Relaxed structures from a DFT study of S on C's site at the single Shockley stacking fault (3,1) on (0001) in SiC (P63mc); 4H polytype

They can include metastable forms, forms that only their symmetry keeps from distorting, and reference structures, such as a clean host or a free molecule. Many lattices were held, and may come from another functional. Learned potentials proposed many of the starting structures, and made any amorphous part.

A periodic cell with the fault and a point defect at one site (143 C, 1 S and 144 Si atoms), relaxed in r2SCAN:
288
Lattice="9.2277 -5.3276 0 0 10.6552 0 -1.538 -0.8879 30.2142" pbc="T T T"
Si 4.614 -2.656 0.001
Si 6.161 0.008 0.012
Si 4.616 2.672 0.001
Si 3.07 5.335 0.012
C 4.614 -2.652 1.895
C 7.672 -2.635 1.892
S 0 -0.062 1.925
C 3.114 0.01 1.891
C 6.171 0.01 1.9
C 1.557 2.692 1.892
C 4.617 2.676 1.895
C 7.631 2.656 1.856
C 0.002 5.282 1.867
C 3.058 5.337 1.901
C 6.116 5.338 1.891
C 1.6 7.984 1.856
Si 3.078 -1.773 2.525
Si 6.133 -1.741 2.528
Si 4.66 0.903 2.528
Si 0.001 3.554 2.527
Si 3.096 3.586 2.528
Si 6.152 3.554 2.525
Si 4.57 6.23 2.527
Si 7.481 -4.315 2.607
Si 7.758 0.901 2.565
Si 1.747 1.012 2.606
Si 1.472 6.229 2.564
Si 0.001 8.253 2.754
C 7.672 -4.424 4.436
C 3.073 -1.775 4.412
C 6.143 -1.777 4.414
C 1.557 0.904 4.436
C 4.616 0.892 4.414
C 7.655 0.858 4.446
C 0.001 3.554 4.414
C 3.086 3.55 4.414
C 6.156 3.553 4.412
C 1.573 6.186 4.445
C 4.614 6.22 4.413
C 0.001 8.908 4.485
Si 4.613 -0.882 5.047
Si 0 1.787 5.05
Si 4.615 4.445 5.047
Si 0 7.074 4.983
Si 6.128 -3.537 5.064
Si 1.54 -0.886 5.056
Si 7.676 -0.893 5.058
Si 3.101 1.79 5.064
Si 6.154 1.767 5.056
Si 1.553 4.435 5.059
Si 7.689 4.441 5.056
Si 3.075 7.094 5.056
C 6.146 -3.55 6.948
C 1.543 -0.887 6.944
C 4.615 -0.886 6.94
C 7.69 -0.898 6.948
C 0 1.771 6.938
C 3.081 1.778 6.948
C 6.151 1.779 6.946
C 1.537 4.43 6.948
C 4.612 4.442 6.94
C 7.684 4.441 6.944
C 0 7.09 6.928
C 3.076 7.107 6.946
Si 0 8.864 7.55
Si 7.688 -4.443 7.565
Si 3.078 -1.775 7.567
Si 6.151 -1.774 7.568
Si 1.54 0.885 7.565
Si 4.619 0.889 7.568
Si 7.698 0.888 7.558
Si 0 3.547 7.568
Si 3.076 3.553 7.568
Si 6.15 3.552 7.566
Si 1.53 6.215 7.558
Si 4.608 6.216 7.568
C 7.689 0.886 9.45
C 0 8.878 9.444
C 7.689 -4.44 9.45
C 3.077 -1.776 9.453
C 6.151 -1.777 9.454
C 1.538 0.888 9.45
C 4.614 0.887 9.453
C 0 3.549 9.453
C 3.077 3.551 9.454
C 6.151 3.552 9.453
C 1.539 6.213 9.45
C 4.613 6.215 9.453
Si 4.613 -2.664 10.081
Si 7.69 -2.665 10.08
Si 0 -0.003 10.075
Si 3.076 -0.001 10.08
Si 6.153 0 10.08
Si 1.538 2.663 10.08
Si 4.615 2.663 10.081
Si 7.691 2.662 10.075
Si 0 5.328 10.077
Si 3.074 5.328 10.08
Si 6.151 5.327 10.08
Si 1.537 7.99 10.076
C 4.614 -2.664 11.973
C 7.69 -2.664 11.973
C 0 0 11.97
C 3.076 0 11.973
C 6.152 0 11.973
C 1.538 2.664 11.973
C 4.614 2.663 11.973
C 7.69 2.664 11.97
C 0 5.327 11.971
C 3.076 5.327 11.973
C 6.152 5.328 11.972
C 1.538 7.992 11.97
Si 7.69 -4.44 12.593
Si 3.076 -1.776 12.592
Si 6.152 -1.776 12.594
Si 1.538 0.888 12.592
Si 4.614 0.888 12.594
Si 7.69 0.888 12.592
Si 0 3.552 12.593
Si 3.076 3.552 12.594
Si 6.153 3.551 12.592
Si 1.538 6.216 12.592
Si 4.614 6.215 12.593
Si 0 8.879 12.591
C 7.691 -4.439 14.48
C 3.076 -1.775 14.481
C 6.152 -1.775 14.481
C 1.538 0.889 14.48
C 4.614 0.888 14.481
C 7.69 0.889 14.48
C 0.001 3.553 14.481
C 3.076 3.552 14.481
C 6.152 3.552 14.48
C 1.539 6.216 14.48
C 4.615 6.216 14.481
C 0 8.88 14.48
Si 6.152 -3.551 15.103
Si 1.538 -0.887 15.103
Si 4.614 -0.887 15.103
Si 7.69 -0.887 15.103
Si 0 1.777 15.103
Si 3.076 1.776 15.103
Si 6.152 1.776 15.103
Si 1.538 4.441 15.103
Si 4.614 4.44 15.103
Si 7.69 4.44 15.103
Si 0.001 7.104 15.102
Si 3.076 7.104 15.103
C 6.152 -3.551 16.991
C 1.538 -0.887 16.99
C 4.614 -0.887 16.991
C 7.69 -0.887 16.99
C 0 1.777 16.991
C 3.076 1.777 16.991
C 6.152 1.777 16.991
C 1.538 4.441 16.991
C 4.614 4.44 16.991
C 7.69 4.441 16.99
C 0 7.105 16.99
C 3.076 7.104 16.991
Si 4.614 -2.663 17.618
Si 7.69 -2.662 17.618
Si 0 0.001 17.618
Si 3.076 0.001 17.618
Si 6.152 0.001 17.618
Si 1.538 2.665 17.618
Si 4.614 2.665 17.618
Si 7.69 2.665 17.618
Si 0 5.329 17.618
Si 3.076 5.329 17.618
Si 6.152 5.328 17.618
Si 1.538 7.993 17.618
C 4.613 -2.663 19.51
C 7.689 -2.662 19.51
C 0 0.002 19.51
C 3.075 0.001 19.51
C 6.151 0.001 19.51
C 1.537 2.665 19.51
C 4.613 2.665 19.51
C 7.689 2.665 19.51
C 0 5.329 19.51
C 3.076 5.329 19.51
C 6.151 5.329 19.51
C 1.538 7.993 19.51
Si 6.151 -3.55 20.136
Si 1.538 -0.886 20.136
Si 4.613 -0.887 20.136
Si 7.689 -0.886 20.136
Si 0 1.777 20.136
Si 3.075 1.777 20.136
Si 6.151 1.777 20.136
Si 1.537 4.441 20.136
Si 4.613 4.441 20.136
Si 7.689 4.441 20.136
Si 0 7.105 20.136
Si 3.075 7.105 20.136
C 6.151 -3.55 22.029
C 1.538 -0.886 22.028
C 4.613 -0.886 22.028
C 7.689 -0.886 22.029
C -0.001 1.778 22.029
C 3.075 1.778 22.028
C 6.151 1.777 22.029
C 1.537 4.442 22.028
C 4.613 4.441 22.029
C 7.689 4.442 22.029
C 0 7.105 22.029
C 3.076 7.105 22.028
Si 4.613 -2.661 22.65
Si 7.689 -2.661 22.65
Si 0 0.002 22.649
Si 3.076 0.002 22.649
Si 6.151 0.001 22.65
Si 1.538 2.666 22.65
Si 4.612 2.665 22.65
Si 7.689 2.665 22.649
Si 0 5.329 22.65
Si 3.075 5.33 22.65
Si 6.15 5.33 22.649
Si 1.538 7.993 22.65
C 4.614 -2.66 24.537
C 7.69 -2.66 24.537
C 0.002 0.004 24.536
C 3.078 0.003 24.536
C 6.151 0.001 24.537
C 1.538 2.668 24.536
C 4.612 2.666 24.537
C 7.69 2.665 24.536
C 0.001 5.329 24.537
C 3.074 5.331 24.536
C 6.15 5.331 24.536
C 1.54 7.994 24.537
Si 7.69 -4.436 25.159
Si 3.077 -1.771 25.167
Si 6.151 -1.773 25.168
Si 1.543 0.893 25.161
Si 4.615 0.891 25.168
Si 7.69 0.886 25.162
Si 0.001 3.554 25.167
Si 3.075 3.556 25.167
Si 6.15 3.554 25.161
Si 1.537 6.219 25.168
Si 4.61 6.221 25.162
Si 0.002 8.881 25.16
C 7.69 -4.438 27.053
C 3.078 -1.769 27.06
C 6.152 -1.775 27.062
C 1.548 0.897 27.055
C 4.617 0.892 27.062
C 7.691 0.882 27.052
C 0.001 3.553 27.061
C 3.075 3.559 27.061
C 6.15 3.554 27.054
C 1.537 6.22 27.062
C 4.605 6.224 27.056
C 0.003 8.882 27.054
Si 4.613 -2.656 27.688
Si 7.691 -2.663 27.681
Si 0.014 0.01 27.653
Si 3.082 0.005 27.688
Si 6.153 0 27.688
Si 1.54 2.671 27.688
Si 4.61 2.669 27.682
Si 7.69 2.652 27.655
Si 0.001 5.328 27.688
Si 3.071 5.333 27.689
Si 6.139 5.337 27.654
Si 1.543 7.997 27.682
C 0.019 0.013 29.55
C 7.691 2.652 29.544
C 4.614 -2.657 29.577
C 7.691 -2.668 29.568
C 3.082 0.008 29.577
C 6.157 0.003 29.572
C 1.54 2.671 29.577
C 4.611 2.672 29.568
C -0.001 5.331 29.571
C 3.072 5.336 29.578
C 6.135 5.34 29.55
C 1.544 8 29.567
Si 7.691 4.445 29.978
Si 6.149 -3.538 30.205
Si 1.553 -0.885 30.204
Si 0.005 1.79 30.205
Si 6.142 1.778 30.206
Si -1.536 4.436 30.21
Si 4.601 4.442 30.205
Si 0.013 7.106 30.206

A periodic cell with the fault and a point defect at one site (143 C, 1 S and 144 Si atoms), relaxed in r2SCAN:
288
Lattice="9.2277 -5.3276 0 0 10.6552 0 -1.538 -0.8879 30.2142" pbc="T T T"
Si 4.614 -2.665 0.005
Si 7.69 -2.665 0.005
Si 0 -0.001 0.005
Si 3.076 -0.001 0.005
Si 6.151 -0.001 0.005
Si 1.538 2.663 0.005
Si 4.614 2.663 0.005
Si 7.689 2.663 0.005
Si 0 5.327 0.005
Si 3.076 5.327 0.005
Si 6.152 5.327 0.005
Si 1.538 7.991 0.005
C 4.613 -2.665 1.895
C 7.689 -2.665 1.895
C -0.001 -0.001 1.895
C 3.075 -0.001 1.895
C 6.151 -0.001 1.895
C 1.537 2.663 1.895
C 4.613 2.663 1.895
C 7.689 2.663 1.895
C -0.001 5.327 1.895
C 3.075 5.326 1.895
C 6.151 5.326 1.895
C 1.537 7.99 1.895
Si 7.689 -4.441 2.518
Si 3.075 -1.777 2.518
Si 6.151 -1.777 2.518
Si 1.537 0.887 2.519
Si 4.613 0.887 2.519
Si 7.689 0.887 2.519
Si -0.001 3.551 2.518
Si 3.075 3.55 2.519
Si 6.151 3.551 2.518
Si 1.537 6.214 2.518
Si 4.613 6.214 2.518
Si -0.001 8.878 2.518
C 7.687 -4.441 4.402
C 3.074 -1.778 4.402
C 6.149 -1.778 4.401
C 1.536 0.886 4.402
C 4.611 0.886 4.402
C 7.687 0.886 4.402
C 3.073 3.55 4.402
C 6.15 3.55 4.402
C -0.003 3.55 4.402
C 1.535 6.214 4.402
C 4.612 6.213 4.402
C -0.002 8.877 4.402
Si 6.149 -3.554 5.032
Si 1.535 -0.89 5.032
Si 4.611 -0.89 5.033
Si 7.687 -0.89 5.032
Si -0.003 1.774 5.032
Si 3.073 1.774 5.033
Si 6.149 1.774 5.033
Si 1.535 4.438 5.033
Si 4.611 4.438 5.033
Si 7.688 4.438 5.032
Si -0.003 7.102 5.032
Si 3.073 7.101 5.032
C 6.149 -3.554 6.922
C 1.535 -0.89 6.922
C 4.611 -0.89 6.923
C 7.686 -0.889 6.922
C -0.003 1.774 6.922
C 3.073 1.774 6.924
C 6.149 1.774 6.923
C 1.535 4.438 6.923
C 4.611 4.438 6.923
C 7.688 4.438 6.922
C -0.003 7.102 6.922
C 3.073 7.1 6.922
Si 7.687 -4.441 7.546
Si 3.073 -1.779 7.544
Si 6.149 -1.779 7.546
Si 1.535 0.886 7.546
Si 4.612 0.886 7.547
Si 7.688 0.886 7.546
Si -0.004 3.55 7.544
Si 3.073 3.551 7.547
Si 6.151 3.551 7.545
Si 1.535 6.214 7.547
Si 4.612 6.214 7.546
Si -0.003 8.877 7.546
C 7.686 -4.441 9.431
C 3.074 -1.78 9.427
C 6.15 -1.779 9.431
C 1.534 0.885 9.431
C 4.613 0.885 9.432
C 7.689 0.887 9.431
C -0.004 3.551 9.427
C 3.074 3.552 9.432
C 6.152 3.551 9.428
C 1.535 6.215 9.431
C 4.613 6.215 9.431
C -0.003 8.876 9.431
Si 4.611 -2.665 10.064
Si 7.689 -2.666 10.064
Si -0.006 -0.004 10.06
Si 3.074 -0.006 10.057
Si 6.154 -0.004 10.06
Si 1.532 2.665 10.057
Si 4.616 2.665 10.057
Si 7.687 2.662 10.064
Si -0.002 5.325 10.064
Si 3.074 5.331 10.06
Si 6.149 5.325 10.064
Si 1.536 7.991 10.064
C -0.009 -0.006 11.948
C 3.075 -0.01 11.946
C 6.159 -0.006 11.949
C 1.53 2.667 11.946
C 4.621 2.667 11.946
C 3.075 5.336 11.949
C 4.612 -2.663 11.957
C 7.691 -2.666 11.956
C 7.687 2.662 11.957
C 0 5.325 11.957
C 6.15 5.325 11.957
C 1.537 7.992 11.957
Si 7.685 -4.44 12.581
Si 3.075 -1.779 12.582
Si 6.153 -1.782 12.581
Si 1.533 0.884 12.551
Si 4.618 0.885 12.551
Si 7.694 0.888 12.582
Si -0.003 3.552 12.582
Si 3.076 3.556 12.551
Si 6.153 3.552 12.582
Si 1.534 6.219 12.581
Si 4.616 6.218 12.581
Si -0.002 8.874 12.581
C 1.508 0.87 14.445
C 4.642 0.87 14.445
C 3.075 3.585 14.446
C 7.686 -4.441 14.47
C 3.076 -1.777 14.478
C 6.155 -1.782 14.469
C 7.694 0.888 14.47
C -0.001 3.552 14.478
C 6.151 3.551 14.478
C 1.535 6.22 14.47
C 4.616 6.219 14.47
C -0.002 8.876 14.47
Si 3.075 1.775 14.731
Si 6.152 -3.552 15.087
Si 1.528 -0.895 15.091
Si 4.626 -0.896 15.092
Si 7.678 -0.882 15.101
Si -0.011 1.77 15.091
Si 6.164 1.768 15.092
Si 7.699 4.445 15.1
Si 1.538 4.454 15.093
Si 4.614 4.453 15.092
Si 0 7.104 15.087
Si 3.076 7.09 15.101
C 6.151 -3.553 16.989
C 1.516 -0.916 16.986
C 4.638 -0.918 16.986
C 7.685 -0.885 16.993
C -0.035 1.77 16.986
S 3.071 1.772 16.97
C 6.186 1.772 16.988
C 7.696 4.442 16.993
C 1.525 4.475 16.986
C 4.628 4.47 16.989
C -0.001 7.103 16.989
C 3.076 7.097 16.993
Si 4.614 -2.689 17.626
Si 7.669 -2.652 17.627
Si -0.003 -0.002 17.613
Si 6.157 -0.002 17.612
Si 7.713 2.675 17.625
Si -0.02 5.339 17.626
Si 3.077 5.332 17.612
Si 6.174 5.341 17.626
Si 1.538 7.967 17.627
Si 3.079 -0.304 17.72
Si 1.276 2.819 17.72
Si 4.864 2.808 17.719
C 4.618 -2.669 19.525
C 7.685 -2.664 19.526
C 0.003 0.001 19.52
C 3.077 -0.022 19.55
C 6.151 0.001 19.52
C 1.52 2.674 19.549
C 4.632 2.673 19.55
C 7.696 2.664 19.525
C -0.002 5.333 19.525
C 3.077 5.326 19.52
C 6.156 5.332 19.525
C 1.536 7.986 19.526
Si 3.076 1.775 20.149
Si 6.153 -3.553 20.161
Si 1.523 -0.901 20.171
Si 4.631 -0.901 20.17
Si 7.69 -0.888 20.153
Si -0.018 1.768 20.171
Si 6.171 1.768 20.17
Si 7.691 4.44 20.153
Si 1.536 4.46 20.17
Si 4.617 4.46 20.17
Si 0 7.104 20.161
Si 3.077 7.103 20.153
C 7.691 -0.889 22.048
C 3.077 1.776 22.041
C 7.69 4.439 22.048
C 3.076 7.104 22.048
C 6.153 -3.553 22.054
C 1.535 -0.89 22.056
C 4.618 -0.89 22.056
C -0.003 1.773 22.056
C 6.156 1.773 22.056
C 1.539 4.444 22.056
C 4.614 4.443 22.056
C 0 7.104 22.054
Si 4.615 -2.667 22.677
Si 7.688 -2.663 22.678
Si -0.003 -0.002 22.679
Si 3.077 -0.002 22.673
Si 6.156 -0.002 22.68
Si 1.537 2.664 22.673
Si 4.616 2.664 22.674
Si 7.693 2.664 22.678
Si -0.002 5.329 22.678
Si 3.077 5.331 22.68
Si 6.154 5.329 22.678
Si 1.538 7.988 22.678
C 4.614 -2.665 24.561
C 7.69 -2.664 24.561
C 0 -0.001 24.562
C 3.076 0 24.557
C 6.153 -0.001 24.562
C 1.539 2.663 24.557
C 4.614 2.663 24.558
C 7.691 2.664 24.561
C 0 5.327 24.561
C 3.076 5.328 24.562
C 6.153 5.327 24.561
C 1.539 7.991 24.561
Si 7.69 -4.44 25.192
Si 3.077 -1.776 25.191
Si 6.152 -1.777 25.192
Si 1.539 0.887 25.19
Si 4.615 0.887 25.19
Si 7.691 0.888 25.192
Si 0.001 3.551 25.191
Si 3.076 3.551 25.19
Si 6.153 3.551 25.191
Si 1.538 6.215 25.192
Si 4.615 6.215 25.192
Si 0.001 8.879 25.192
C 7.69 -4.44 27.082
C 3.077 -1.776 27.081
C 6.152 -1.776 27.082
C 1.539 0.888 27.08
C 4.614 0.888 27.08
C 7.69 0.888 27.082
C 0.001 3.551 27.081
C 3.077 3.551 27.08
C 6.152 3.551 27.081
C 1.538 6.215 27.082
C 4.614 6.215 27.082
C 0.001 8.879 27.082
Si 4.614 -2.664 27.705
Si 7.69 -2.664 27.705
Si 0.001 0 27.705
Si 3.077 0 27.705
Si 6.152 0 27.705
Si 1.539 2.663 27.705
Si 4.614 2.663 27.705
Si 7.69 2.663 27.705
Si 0.001 5.327 27.705
Si 3.076 5.327 27.705
Si 6.152 5.327 27.705
Si 1.539 7.991 27.705
C 4.614 -2.665 29.589
C 7.69 -2.665 29.589
C 0 -0.001 29.589
C 3.076 -0.001 29.589
C 6.152 -0.001 29.589
C 1.538 2.663 29.589
C 4.614 2.663 29.589
C 7.69 2.663 29.589
C 0 5.327 29.589
C 3.076 5.327 29.589
C 6.152 5.327 29.589
C 1.538 7.991 29.589

A periodic cell with the fault and a point defect at one site (143 C, 1 S and 144 Si atoms), relaxed in r2SCAN:
288
Lattice="9.2277 -5.3276 0 0 10.6552 0 -1.538 -0.8879 30.2142" pbc="T T T"
Si 4.615 -2.664 -0.002
Si 7.691 -2.664 -0.002
Si 0.002 0 -0.002
Si 3.078 0 -0.001
Si 6.153 0 -0.001
Si 1.54 2.664 -0.002
Si 4.616 2.664 -0.002
Si 7.691 2.664 -0.001
Si 0.002 5.328 -0.002
Si 3.078 5.328 -0.002
Si 6.154 5.328 -0.002
Si 1.54 7.992 -0.002
C 4.614 -2.664 1.891
C 7.69 -2.664 1.892
C 0 0 1.892
C 3.076 0 1.892
C 6.152 0 1.892
C 1.538 2.664 1.892
C 4.614 2.663 1.892
C 7.69 2.663 1.892
C 0 5.327 1.891
C 3.076 5.327 1.892
C 6.152 5.327 1.892
C 1.538 7.991 1.892
Si 7.69 -4.44 2.512
Si 3.076 -1.777 2.512
Si 6.152 -1.776 2.511
Si 1.538 0.887 2.512
Si 4.614 0.887 2.512
Si 7.69 0.887 2.512
Si 0 3.551 2.512
Si 3.076 3.551 2.512
Si 6.152 3.551 2.512
Si 1.538 6.215 2.511
Si 4.614 6.215 2.512
Si 0 8.879 2.512
C 7.687 -4.441 4.399
C 3.074 -1.778 4.399
C 6.149 -1.777 4.398
C 1.536 0.886 4.399
C 4.612 0.887 4.399
C 7.688 0.886 4.398
C -0.002 3.551 4.399
C 3.074 3.55 4.399
C 6.15 3.551 4.398
C 1.536 6.213 4.398
C 4.612 6.214 4.398
C -0.002 8.877 4.399
Si 6.149 -3.553 5.026
Si 1.536 -0.89 5.026
Si 4.612 -0.89 5.027
Si 7.686 -0.889 5.026
Si -0.003 1.775 5.026
Si 3.074 1.774 5.027
Si 6.15 1.775 5.027
Si 1.536 4.438 5.027
Si 4.613 4.438 5.027
Si 7.687 4.438 5.027
Si -0.002 7.101 5.026
Si 3.073 7.101 5.026
C 6.147 -3.552 6.918
C 1.535 -0.891 6.92
C 4.611 -0.89 6.92
C 7.685 -0.89 6.919
C -0.004 1.775 6.92
C 3.074 1.774 6.921
C 6.151 1.775 6.92
C 1.535 4.437 6.92
C 4.613 4.438 6.92
C 7.687 4.438 6.92
C -0.003 7.099 6.918
C 3.072 7.099 6.919
Si 7.683 -4.44 7.538
Si 3.074 -1.782 7.538
Si 6.148 -1.778 7.544
Si 1.534 0.886 7.535
Si 4.614 0.887 7.539
Si 7.687 0.886 7.542
Si -0.006 3.552 7.538
Si 3.076 3.552 7.539
Si 6.149 3.55 7.545
Si 1.535 6.213 7.544
Si 4.611 6.214 7.542
Si -0.003 8.873 7.538
C 7.681 -4.439 9.424
C 3.075 -1.785 9.425
C 6.149 -1.778 9.432
C 1.534 0.885 9.43
C 4.618 0.888 9.426
C 7.688 0.885 9.428
C 6.15 3.55 9.433
C -0.008 3.555 9.425
C 3.078 3.555 9.426
C 1.535 6.214 9.432
C 4.612 6.215 9.428
C -0.004 8.87 9.424
Si -0.021 -0.013 10.032
Si 3.089 -0.012 10.032
Si 1.535 2.681 10.032
Si 4.614 -2.669 10.066
Si 7.685 -2.664 10.063
Si 6.155 -0.002 10.064
Si 4.613 2.663 10.067
Si 7.686 2.657 10.064
Si -0.004 5.33 10.066
Si 3.076 5.331 10.064
Si 6.145 5.327 10.064
Si 1.536 7.987 10.063
C -0.024 -0.014 11.932
C 3.088 -0.013 11.929
C 1.533 2.68 11.929
C 4.612 -2.667 11.961
C 7.686 -2.664 11.959
C 6.156 -0.002 11.953
C 4.614 2.663 11.963
C 7.69 2.658 11.955
C -0.003 5.327 11.961
C 3.077 5.331 11.953
C 6.148 5.33 11.955
C 1.536 7.987 11.959
Si 1.532 0.884 12.326
Si 7.674 -4.436 12.583
Si 3.076 -1.788 12.584
Si 6.144 -1.771 12.593
Si 4.624 0.883 12.584
Si 7.686 0.888 12.598
Si -0.01 3.558 12.584
Si 3.077 3.563 12.584
Si 6.163 3.557 12.589
Si 1.538 6.206 12.593
Si 4.612 6.211 12.598
Si -0.004 8.864 12.583
C 4.661 0.845 14.448
C 3.063 3.613 14.448
C 7.66 -4.439 14.475
C 3.093 -1.808 14.476
C 6.151 -1.779 14.479
S 1.592 0.919 14.497
C 7.682 0.897 14.484
C -0.019 3.581 14.476
C 6.187 3.572 14.456
C 1.536 6.215 14.479
C 4.618 6.203 14.484
C -0.014 8.853 14.475
Si 6.123 -3.546 15.114
Si 4.621 -0.894 15.104
Si 7.664 -0.861 15.115
Si 6.129 1.818 15.135
Si 1.537 4.448 15.104
Si 4.639 4.399 15.135
Si 7.692 4.44 15.107
Si -0.009 7.075 15.114
Si 3.086 7.067 15.115
Si 1.54 -1.139 15.193
Si -0.216 1.903 15.193
Si 3.563 2.057 15.303
C 6.153 -3.544 17
C 1.54 -0.905 17.022
C 4.617 -0.884 16.996
C 7.69 -0.885 17.001
C -0.014 1.785 17.022
C 6.187 1.768 17.021
C 1.544 4.44 16.996
C 7.693 4.441 16.997
C 4.625 4.473 17.021
C 0.008 7.1 17
C 3.079 7.102 17.001
C 3.069 1.772 17.062
Si 4.614 -2.665 17.632
Si 7.672 -2.648 17.647
Si -0.004 -0.003 17.634
Si 3.083 0 17.639
Si 6.162 0.009 17.638
Si 1.542 2.669 17.639
Si 4.642 2.68 17.596
Si 7.702 2.657 17.64
Si 0 5.327 17.632
Si 3.089 5.332 17.638
Si 6.153 5.341 17.64
Si 1.543 7.967 17.647
C 4.617 -2.663 19.525
C 7.691 -2.659 19.532
C 0.008 0.003 19.522
C 3.082 -0.002 19.527
C 6.154 0.001 19.53
C 1.54 2.669 19.527
C 4.629 2.672 19.521
C 7.701 2.67 19.531
C 0.003 5.329 19.525
C 3.079 5.328 19.53
C 6.163 5.333 19.531
C 1.544 7.988 19.532
Si 3.09 1.783 20.145
Si 6.154 -3.55 20.158
Si 1.545 -0.887 20.154
Si 4.619 -0.887 20.157
Si 7.692 -0.882 20.157
Si 0.005 1.78 20.154
Si 6.155 1.783 20.152
Si 1.542 4.443 20.157
Si 4.622 4.438 20.152
Si 7.697 4.443 20.157
Si 0.004 7.104 20.157
Si 3.083 7.102 20.157
C 6.155 -3.549 22.049
C 1.542 -0.887 22.046
C 4.618 -0.887 22.049
C 7.694 -0.886 22.048
C 0.004 1.777 22.046
C 3.081 1.778 22.042
C 6.158 1.777 22.047
C 1.542 4.442 22.049
C 4.619 4.443 22.047
C 7.695 4.442 22.049
C 0.005 7.104 22.049
C 3.081 7.105 22.048
Si 4.618 -2.662 22.671
Si 7.694 -2.662 22.669
Si 0.004 0.002 22.669
Si 3.08 0.003 22.667
Si 6.156 0.003 22.669
Si 1.543 2.665 22.667
Si 4.619 2.666 22.666
Si 7.694 2.665 22.669
Si 0.004 5.329 22.671
Si 3.081 5.329 22.669
Si 6.156 5.329 22.669
Si 1.542 7.992 22.669
C 4.618 -2.663 24.557
C 7.694 -2.663 24.556
C 0.004 0.002 24.556
C 3.08 0.002 24.555
C 6.156 0.001 24.556
C 1.542 2.665 24.555
C 4.618 2.665 24.554
C 7.694 2.665 24.556
C 0.003 5.329 24.557
C 3.08 5.329 24.556
C 6.156 5.329 24.556
C 1.542 7.993 24.556
Si 7.694 -4.439 25.184
Si 3.08 -1.774 25.184
Si 6.155 -1.774 25.184
Si 1.542 0.889 25.183
Si 4.618 0.89 25.183
Si 7.693 0.889 25.184
Si 0.004 3.553 25.183
Si 3.08 3.553 25.183
Si 6.155 3.553 25.183
Si 1.542 6.217 25.184
Si 4.618 6.216 25.184
Si 0.004 8.881 25.184
C 7.693 -4.439 27.077
C 3.079 -1.775 27.077
C 6.154 -1.775 27.077
C 1.541 0.889 27.077
C 4.616 0.889 27.077
C 7.692 0.889 27.077
C 0.003 3.552 27.077
C 3.079 3.552 27.077
C 6.155 3.552 27.077
C 1.541 6.216 27.077
C 4.617 6.216 27.077
C 0.003 8.88 27.077
Si 4.616 -2.663 27.698
Si 7.692 -2.663 27.697
Si 0.003 0.001 27.698
Si 3.078 0.001 27.697
Si 6.154 0.001 27.698
Si 1.541 2.664 27.697
Si 4.616 2.664 27.697
Si 7.692 2.664 27.698
Si 0.002 5.328 27.698
Si 3.079 5.328 27.698
Si 6.154 5.328 27.698
Si 1.541 7.992 27.698
C 4.616 -2.663 29.585
C 7.692 -2.664 29.585
C 0.002 0 29.585
C 3.078 0 29.585
C 6.154 0 29.585
C 1.54 2.664 29.585
C 4.616 2.664 29.585
C 7.692 2.664 29.585
C 0.002 5.328 29.585
C 3.078 5.328 29.585
C 6.154 5.328 29.585
C 1.54 7.992 29.585
